Relaxed structures from a DFT study of C on Si's site at the 90° Shockley partial in Si (Fd-3m)

They can include metastable forms and reference structures, such as a clean host or a free molecule. Learned potentials proposed many of the starting structures, and made any amorphous part.

The defect in the dipole's cell (CSi575, charge -1, net moment 1 μB), relaxed in r2SCAN:
576
Lattice="18.8433 -18.9121 -0.0004 21.0148 18.9121 -0.0003 0 0 15.3992" pbc="T T T"
Si 16.456 -12.991 0.047
Si 23.084 -12.988 0.045
Si 18.671 -12.201 0.04
Si 25.255 -12.149 0.038
Si 11.93 -9.858 0.032
Si 18.64 -9.84 -0.002
Si 14.169 -9.051 0
Si 9.705 -5.796 0.048
Si 30.72 5.779 0.043
Si 32.949 6.655 0.049
Si 26.261 9.024 0.012
Si 21.785 9.849 -0.002
Si 28.495 9.84 0.037
Si 15.16 12.185 0.036
Si 21.752 12.21 0.038
Si 17.338 13.007 0.04
Si 23.97 12.992 0.049
Si 21.008 -16.152 0.101
Si 16.554 -15.351 0.088
Si 7.475 -6.669 0.054
Si 9.697 -3.377 0.069
Si 5.068 -2.752 0.108
Si 31.773 -2.817 0.114
Si 35.358 2.755 0.1
Si 8.647 2.9 0.128
Si 30.731 3.367 0.061
Si 4.34 3.57 0.101
Si 17.239 15.358 0.093
Si 23.872 15.353 0.091
Si 19.418 16.162 0.096
Si 37.962 -0.39 0.175
Si 2.483 0.401 0.189
Si 35.714 0.404 0.226
Si 4.741 -0.394 0.258
Si 31.255 -0.545 0.478
Si 9.092 0.62 0.531
Si 11.363 0.632 1.423
Si 15.751 -0.393 1.691
Si 26.45 -3.568 1.828
Si 13.151 -3.477 1.824
Si 19.916 -3.535 1.834
Si 15.452 -2.74 1.819
Si 22.157 -2.728 1.83
Si 22.484 -0.386 1.797
Si 18.017 0.396 1.756
Si 24.775 0.398 1.757
Si 18.287 2.747 1.816
Si 24.964 2.744 1.816
Si 11.776 2.915 1.783
Si 20.523 3.55 1.83
Si 13.989 3.604 1.802
Si 14.049 5.945 1.842
Si 15.294 -9.844 1.93
Si 21.949 -9.839 1.92
Si 28.518 -9.787 1.866
Si 17.526 -9.054 1.919
Si 24.142 -9.028 1.911
Si 30.729 -6.762 1.864
Si 17.564 -6.69 1.878
Si 24.168 -6.682 1.873
Si 13.084 -5.86 1.88
Si 19.799 -5.894 1.871
Si 26.369 -5.906 1.855
Si 28.634 -2.789 1.858
Si 28.905 -0.443 1.879
Si 27.271 3.394 1.851
Si 27.35 5.796 1.912
Si 20.629 5.909 1.868
Si 16.256 6.712 1.865
Si 22.864 6.695 1.878
Si 9.685 6.808 1.86
Si 16.276 9.057 1.905
Si 22.897 9.059 1.918
Si 11.899 9.831 1.865
Si 25.132 9.834 1.932
Si 18.475 9.857 1.916
Si 17.694 -16.144 2.021
Si 19.891 -15.35 2.018
Si 13.089 -13.032 1.979
Si 19.787 -12.993 1.971
Si 15.314 -12.215 1.967
Si 21.983 -12.195 1.964
Si 10.81 -9.043 1.96
Si 10.826 -6.633 1.961
Si 6.319 -5.894 1.982
Si 32.905 -5.948 1.961
Si 32.836 -3.613 2.025
Si 6.246 -3.52 2.021
Si 34.981 -2.752 2.024
Si 8.467 -2.652 2.03
Si 31.953 2.637 2.017
Si 5.439 2.769 2.037
Si 34.171 3.511 2.013
Si 7.567 3.664 2.041
Si 7.507 5.997 1.968
Si 29.593 6.594 1.963
Si 29.608 9.007 1.962
Si 18.437 12.211 1.959
Si 25.107 12.208 1.968
Si 20.637 13.003 1.969
Si 20.533 15.359 2.014
Si 22.732 16.149 2.024
Si 1.412 -0.401 2.109
Si 39.018 0.408 2.103
Si 34.634 -0.404 2.16
Si 5.807 0.421 2.208
Si 32.358 0.307 2.312
Si 8.088 -0.312 2.39
Si 12.379 -0.303 3.418
Si 26.024 -0.28 3.637
C 27.925 0.32 3.555
Si 14.674 0.409 3.591
Si 29.631 -3.743 3.75
Si 12.027 -2.647 3.74
Si 25.491 -2.65 3.734
Si 19.093 -0.398 3.688
Si 21.352 0.407 3.694
Si 28.275 2.298 3.722
Si 14.997 2.755 3.718
Si 17.22 3.543 3.744
Si 10.773 3.764 3.735
Si 18.644 -9.836 3.848
Si 25.223 -9.821 3.839
Si 14.155 -9.069 3.849
Si 20.86 -9.035 3.839
Si 27.418 -9.044 3.795
Si 14.192 -6.682 3.808
Si 20.902 -6.671 3.8
Si 27.419 -6.725 3.778
Si 29.634 -6.044 3.784
Si 16.448 -5.907 3.796
Si 23.12 -5.85 3.792
Si 16.554 -3.541 3.751
Si 23.255 -3.48 3.754
Si 18.817 -2.75 3.75
Si 21.611 2.759 3.751
Si 23.873 3.54 3.756
Si 17.321 5.901 3.785
Si 23.968 5.902 3.798
Si 10.778 6.07 3.773
Si 19.537 6.701 3.797
Si 26.227 6.654 3.812
Si 12.995 6.753 3.772
Si 12.996 9.076 3.792
Si 19.568 9.06 3.836
Si 21.785 9.849 3.847
Si 15.193 9.851 3.833
Si 16.551 -15.353 3.938
Si 16.456 -12.992 3.896
Si 23.082 -12.991 3.895
Si 18.671 -12.199 3.889
Si 25.254 -12.155 3.887
Si 11.913 -9.889 3.881
Si 7.475 -6.667 3.901
Si 9.705 -5.796 3.896
Si 9.697 -3.377 3.918
Si 35.353 2.751 3.948
Si 30.639 3.231 3.897
Si 30.675 5.696 3.889
Si 32.916 6.608 3.895
Si 26.257 9.038 3.851
Si 28.494 9.843 3.882
Si 15.158 12.187 3.877
Si 21.752 12.209 3.888
Si 17.337 13.007 3.889
Si 23.97 12.991 3.898
Si 17.237 15.358 3.938
Si 23.871 15.353 3.941
Si 19.416 16.162 3.946
Si 21.007 -16.154 3.951
Si 5.068 -2.752 3.958
Si 31.741 -2.844 3.955
Si 37.938 -0.393 4.032
Si 2.482 0.4 4.041
Si 8.648 2.899 3.978
Si 4.34 3.567 3.951
Si 4.741 -0.395 4.109
Si 35.676 0.395 4.083
Si 31.208 -0.556 4.241
Si 9.094 0.62 4.381
Si 28.881 -0.459 5.056
Si 11.365 0.632 5.272
Si 15.751 -0.393 5.542
Si 24.726 0.403 5.528
Si 28.615 -2.791 5.591
Si 22.45 -0.383 5.598
Si 18.016 0.397 5.606
Si 11.777 2.915 5.633
Si 27.273 3.39 5.641
Si 28.518 -9.79 5.717
Si 30.732 -6.774 5.714
Si 17.561 -6.692 5.725
Si 24.167 -6.684 5.719
Si 13.083 -5.861 5.728
Si 19.795 -5.896 5.717
Si 26.369 -5.911 5.697
Si 26.437 -3.573 5.657
Si 13.151 -3.477 5.673
Si 19.911 -3.537 5.677
Si 15.452 -2.74 5.669
Si 22.148 -2.727 5.667
Si 18.285 2.747 5.666
Si 24.96 2.744 5.687
Si 20.522 3.549 5.679
Si 13.99 3.604 5.652
Si 27.343 5.796 5.706
Si 14.05 5.945 5.693
Si 20.628 5.909 5.718
Si 16.256 6.712 5.714
Si 22.863 6.696 5.727
Si 9.685 6.806 5.711
Si 11.9 9.821 5.719
Si 13.079 -13.037 5.825
Si 19.786 -12.994 5.82
Si 15.308 -12.22 5.813
Si 21.983 -12.196 5.813
Si 15.29 -9.848 5.777
Si 21.948 -9.84 5.768
Si 17.522 -9.057 5.766
Si 10.809 -9.044 5.805
Si 24.142 -9.029 5.758
Si 10.826 -6.634 5.808
Si 32.905 -5.955 5.804
Si 6.319 -5.894 5.831
Si 7.508 5.996 5.818
Si 29.589 6.591 5.797
Si 29.607 9.004 5.802
Si 16.275 9.058 5.753
Si 22.897 9.059 5.767
Si 25.132 9.834 5.779
Si 18.474 9.858 5.766
Si 18.436 12.212 5.808
Si 25.108 12.208 5.817
Si 20.636 13.003 5.818
Si 17.692 -16.145 5.87
Si 19.89 -15.351 5.867
Si 32.839 -3.619 5.862
Si 6.247 -3.52 5.87
Si 34.979 -2.758 5.871
Si 8.467 -2.652 5.879
Si 31.931 2.625 5.854
Si 5.44 2.768 5.887
Si 34.157 3.503 5.855
Si 7.568 3.663 5.891
Si 20.531 15.359 5.864
Si 22.73 16.148 5.873
Si 1.408 -0.403 5.958
Si 34.568 -0.419 6.011
Si 39.012 0.406 5.951
Si 5.81 0.421 6.057
Si 8.091 -0.312 6.24
Si 32.255 0.282 6.159
Si 28.022 0.321 7.229
Si 12.379 -0.303 7.268
Si 14.673 0.41 7.442
Si 29.631 -3.674 7.549
Si 19.102 -0.396 7.534
Si 25.741 -0.383 7.463
Si 21.365 0.408 7.535
Si 27.423 -9.034 7.643
Si 20.885 -6.687 7.648
Si 27.426 -6.712 7.624
Si 29.632 -5.994 7.606
Si 16.454 -5.901 7.645
Si 23.099 -5.88 7.639
Si 16.558 -3.537 7.599
Si 23.207 -3.524 7.599
Si 18.822 -2.747 7.598
Si 25.427 -2.729 7.574
Si 12.027 -2.647 7.59
Si 28.382 2.647 7.597
Si 14.996 2.757 7.57
Si 21.607 2.76 7.603
Si 17.219 3.544 7.594
Si 23.864 3.546 7.612
Si 10.774 3.763 7.585
Si 17.32 5.902 7.635
Si 23.969 5.905 7.648
Si 10.778 6.069 7.624
Si 26.234 6.637 7.645
Si 19.537 6.701 7.647
Si 12.996 6.751 7.624
Si 12.997 9.072 7.645
Si 16.45 -12.995 7.744
Si 23.084 -12.988 7.744
Si 18.666 -12.205 7.737
Si 25.256 -12.15 7.736
Si 11.927 -9.86 7.73
Si 18.636 -9.843 7.696
Si 25.227 -9.815 7.687
Si 14.166 -9.054 7.698
Si 20.851 -9.047 7.688
Si 7.476 -6.67 7.748
Si 14.199 -6.671 7.657
Si 9.706 -5.797 7.745
Si 30.712 5.777 7.74
Si 32.943 6.652 7.745
Si 26.26 9.027 7.692
Si 19.568 9.06 7.686
Si 21.785 9.849 7.697
Si 28.495 9.839 7.727
Si 15.193 9.85 7.682
Si 15.158 12.187 7.725
Si 21.752 12.209 7.737
Si 17.336 13.007 7.739
Si 23.97 12.991 7.747
Si 21.009 -16.153 7.8
Si 16.544 -15.356 7.784
Si 9.698 -3.378 7.767
Si 31.776 -2.873 7.817
Si 5.068 -2.753 7.807
Si 35.344 2.751 7.793
Si 8.649 2.899 7.829
Si 30.718 3.362 7.753
Si 4.341 3.569 7.801
Si 17.234 15.359 7.791
Si 23.871 15.352 7.79
Si 19.413 16.162 7.795
Si 37.921 -0.394 7.872
Si 2.486 0.401 7.886
Si 35.648 0.392 7.92
Si 4.743 -0.395 7.956
Si 31.317 -0.6 8.205
Si 9.095 0.62 8.232
Si 29.054 -0.602 9.106
Si 11.366 0.631 9.124
Si 15.754 -0.393 9.39
Si 24.683 0.407 9.418
Si 26.369 -5.912 9.546
Si 26.434 -3.573 9.508
Si 13.153 -3.474 9.523
Si 19.906 -3.538 9.53
Si 28.646 -2.879 9.483
Si 15.455 -2.739 9.519
Si 22.142 -2.731 9.522
Si 22.422 -0.382 9.468
Si 18.019 0.397 9.454
Si 18.285 2.748 9.516
Si 24.972 2.751 9.528
Si 11.777 2.915 9.484
Si 20.52 3.549 9.531
Si 27.273 3.477 9.532
Si 13.99 3.606 9.505
Si 14.049 5.948 9.547
Si 15.294 -9.841 9.628
Si 21.947 -9.841 9.618
Si 28.518 -9.785 9.566
Si 17.525 -9.055 9.617
Si 24.142 -9.031 9.608
Si 17.561 -6.691 9.576
Si 24.165 -6.686 9.569
Si 30.723 -6.747 9.55
Si 13.086 -5.856 9.578
Si 19.794 -5.897 9.569
Si 20.63 5.909 9.567
Si 27.338 5.853 9.583
Si 16.256 6.713 9.564
Si 22.864 6.698 9.578
Si 9.685 6.809 9.561
Si 16.275 9.058 9.604
Si 22.897 9.06 9.617
Si 11.895 9.842 9.56
Si 25.135 9.829 9.624
Si 18.474 9.857 9.616
Si 17.691 -16.144 9.716
Si 19.889 -15.351 9.715
Si 13.089 -13.023 9.677
Si 19.785 -12.994 9.668
Si 15.315 -12.213 9.664
Si 21.982 -12.196 9.662
Si 10.814 -9.032 9.656
Si 10.829 -6.626 9.659
Si 32.911 -5.968 9.662
Si 6.32 -5.896 9.679
Si 32.85 -3.639 9.733
Si 6.247 -3.521 9.719
Si 34.983 -2.754 9.728
Si 8.468 -2.653 9.728
Si 31.953 2.655 9.718
Si 5.44 2.769 9.736
Si 34.175 3.518 9.711
Si 7.568 3.665 9.74
Si 7.508 5.998 9.668
Si 29.597 6.618 9.656
Si 29.61 9.023 9.656
Si 18.436 12.211 9.659
Si 25.109 12.204 9.664
Si 20.636 13.003 9.667
Si 20.531 15.359 9.712
Si 22.731 16.147 9.722
Si 1.41 -0.403 9.798
Si 39.013 0.407 9.786
Si 34.611 -0.407 9.89
Si 5.81 0.421 9.906
Si 8.09 -0.312 10.089
Si 32.326 0.319 10.076
Si 12.383 -0.303 11.12
Si 28.075 0.311 11.174
Si 25.774 -0.389 11.314
Si 14.681 0.408 11.294
Si 29.647 -3.717 11.444
Si 25.433 -2.731 11.43
Si 12.03 -2.646 11.44
Si 19.092 -0.396 11.391
Si 21.348 0.409 11.4
Si 28.403 2.655 11.448
Si 14.997 2.755 11.42
Si 17.219 3.543 11.445
Si 10.773 3.766 11.435
Si 18.639 -9.84 11.547
Si 25.226 -9.817 11.538
Si 14.169 -9.05 11.549
Si 20.854 -9.045 11.538
Si 27.421 -9.035 11.494
Si 14.2 -6.668 11.508
Si 20.888 -6.686 11.498
Si 27.424 -6.713 11.478
Si 29.64 -6.023 11.478
Si 16.455 -5.9 11.496
Si 23.102 -5.88 11.49
Si 16.558 -3.536 11.451
Si 23.211 -3.523 11.451
Si 18.82 -2.748 11.452
Si 21.61 2.761 11.452
Si 23.871 3.546 11.458
Si 17.322 5.902 11.485
Si 23.971 5.908 11.499
Si 10.777 6.072 11.474
Si 19.539 6.7 11.497
Si 26.228 6.667 11.515
Si 12.991 6.767 11.473
Si 12.989 9.094 11.495
Si 19.569 9.059 11.536
Si 15.193 9.848 11.535
Si 21.786 9.849 11.547
Si 21.007 -16.153 11.648
Si 16.555 -15.35 11.636
Si 16.457 -12.99 11.595
Si 23.083 -12.989 11.594
Si 18.671 -12.201 11.588
Si 25.255 -12.152 11.586
Si 11.93 -9.854 11.581
Si 7.476 -6.663 11.601
Si 9.707 -5.792 11.596
Si 9.699 -3.375 11.617
Si 35.359 2.758 11.647
Si 30.734 3.377 11.614
Si 4.339 3.569 11.65
Si 30.719 5.79 11.594
Si 32.95 6.66 11.598
Si 26.256 9.047 11.552
Si 28.496 9.849 11.582
Si 15.16 12.181 11.585
Si 21.752 12.209 11.587
Si 17.337 13.006 11.59
Si 23.973 12.985 11.597
Si 23.873 15.349 11.64
Si 17.238 15.358 11.644
Si 19.418 16.161 11.645
Si 31.78 -2.87 11.674
Si 5.069 -2.754 11.657
Si 37.957 -0.391 11.721
Si 2.482 0.401 11.732
Si 8.648 2.901 11.678
Si 4.74 -0.395 11.804
Si 35.707 0.405 11.777
Si 31.341 -0.595 12.091
Si 9.094 0.621 12.081
Si 11.364 0.632 12.972
Si 29.085 -0.594 13.084
Si 15.758 -0.393 13.247
Si 22.438 -0.383 13.317
Si 18.026 0.396 13.316
Si 24.704 0.402 13.268
Si 11.776 2.915 13.333
Si 28.517 -9.782 13.418
Si 17.563 -6.689 13.426
Si 24.167 -6.685 13.421
Si 30.72 -6.739 13.433
Si 13.087 -5.855 13.429
Si 19.796 -5.896 13.42
Si 26.371 -5.908 13.4
Si 26.437 -3.569 13.368
Si 13.154 -3.473 13.374
Si 19.911 -3.536 13.381
Si 28.65 -2.875 13.356
Si 15.456 -2.739 13.371
Si 22.149 -2.731 13.375
Si 18.286 2.747 13.367
Si 24.978 2.748 13.374
Si 20.522 3.548 13.381
Si 27.28 3.468 13.383
Si 13.989 3.607 13.351
Si 27.342 5.847 13.436
Si 14.048 5.949 13.39
Si 20.631 5.908 13.419
Si 16.256 6.712 13.415
Si 22.865 6.698 13.43
Si 9.684 6.811 13.411
Si 11.893 9.849 13.425
Si 13.094 -13.02 13.528
Si 19.787 -12.993 13.52
Si 15.32 -12.21 13.515
Si 21.984 -12.195 13.513
Si 15.296 -9.839 13.478
Si 21.948 -9.84 13.469
Si 17.527 -9.053 13.467
Si 10.815 -9.031 13.508
Si 24.143 -9.029 13.459
Si 10.829 -6.625 13.51
Si 32.91 -5.96 13.516
Si 6.32 -5.895 13.533
Si 7.507 5.999 13.518
Si 29.599 6.62 13.51
Si 29.61 9.024 13.508
Si 16.276 9.057 13.456
Si 22.898 9.06 13.468
Si 25.135 9.828 13.488
Si 18.475 9.857 13.465
Si 18.437 12.211 13.509
Si 25.109 12.204 13.521
Si 20.637 13.002 13.518
Si 17.696 -16.143 13.569
Si 19.892 -15.349 13.566
Si 32.849 -3.631 13.592
Si 6.246 -3.52 13.57
Si 34.985 -2.751 13.577
Si 8.467 -2.652 13.579
Si 39.028 0.41 13.643
Si 31.967 2.649 13.57
Si 5.439 2.77 13.586
Si 34.181 3.521 13.562
Si 7.567 3.665 13.59
Si 20.533 15.358 13.564
Si 22.733 16.147 13.571
Si 1.418 -0.402 13.652
Si 34.649 -0.4 13.722
Si 5.806 0.421 13.755
Si 8.088 -0.312 13.939
Si 32.383 0.32 13.939
Si 12.378 -0.303 14.968
Si 14.672 0.41 15.141
Si 19.117 -0.397 15.25
Si 25.795 -0.381 15.174
Si 28.102 0.296 15.169
Si 27.422 -9.03 15.346
Si 20.89 -6.684 15.349
Si 27.425 -6.707 15.332
Si 16.457 -5.9 15.347
Si 23.104 -5.877 15.342
Si 29.635 -3.654 15.339
Si 16.562 -3.536 15.303
Si 23.219 -3.52 15.305
Si 18.827 -2.747 15.304
Si 25.441 -2.723 15.292
Si 12.027 -2.647 15.29
Si 21.389 0.404 15.266
Si 28.401 2.646 15.302
Si 14.996 2.757 15.268
Si 21.612 2.758 15.301
Si 17.22 3.544 15.294
Si 23.867 3.544 15.299
Si 10.772 3.764 15.284
Si 17.321 5.901 15.334
Si 23.972 5.903 15.349
Si 10.778 6.07 15.323
Si 19.537 6.701 15.346
Si 12.995 6.754 15.321
Si 12.995 9.077 15.342
Si 25.227 -9.813 15.39
Si 20.854 -9.044 15.389
Si 14.201 -6.669 15.359
Si 29.627 -5.977 15.352
Si 26.238 6.633 15.381
Si 19.568 9.06 15.386
Si 15.193 9.85 15.386
